Relaxed structures from a DFT study of gaseous Al(CF3)Cl; name: chloro(trifluoromethyl)aluminium

They can include metastable forms and fragments. An ion may have rearranged or come apart. Learned potentials proposed many of the starting structures.

The neutral form of Al(CF3)Cl (1 Al, 1 C, 1 Cl and 3 F atoms, doublet), relaxed in ωB97X-D3(BJ):
6
pbc="F F F"
Al -0.02 -0.742 1.333
F -0.406 -0.271 -1.447
C -0.359 0.452 -0.301
F -1.519 1.148 -0.238
F 0.63 1.367 -0.459
Cl 1.673 -1.954 1.112

The cation of Al(CF3)Cl (1 Al, 1 C, 1 Cl and 3 F atoms, charge +1, singlet), relaxed in ωB97X-D3(BJ):
6
pbc="F F F"
Al -0.173 -1.06 0.241
F -0.128 -1.855 -1.162
C 0.167 0.954 -0.311
F -0.377 1.94 0.246
F 0.936 1.296 -1.242
Cl -0.425 -1.274 2.228

The anion of Al(CF3)Cl (1 Al, 1 C, 1 Cl and 3 F atoms, charge -1, singlet), relaxed in ωB97X-D3(BJ):
6
pbc="F F F"
Al 0.1 -0.79 1.546
F -0.72 -0.294 -1.312
C -0.366 0.403 -0.177
F -1.451 1.242 0.038
F 0.625 1.263 -0.6
Cl 1.812 -1.824 0.506
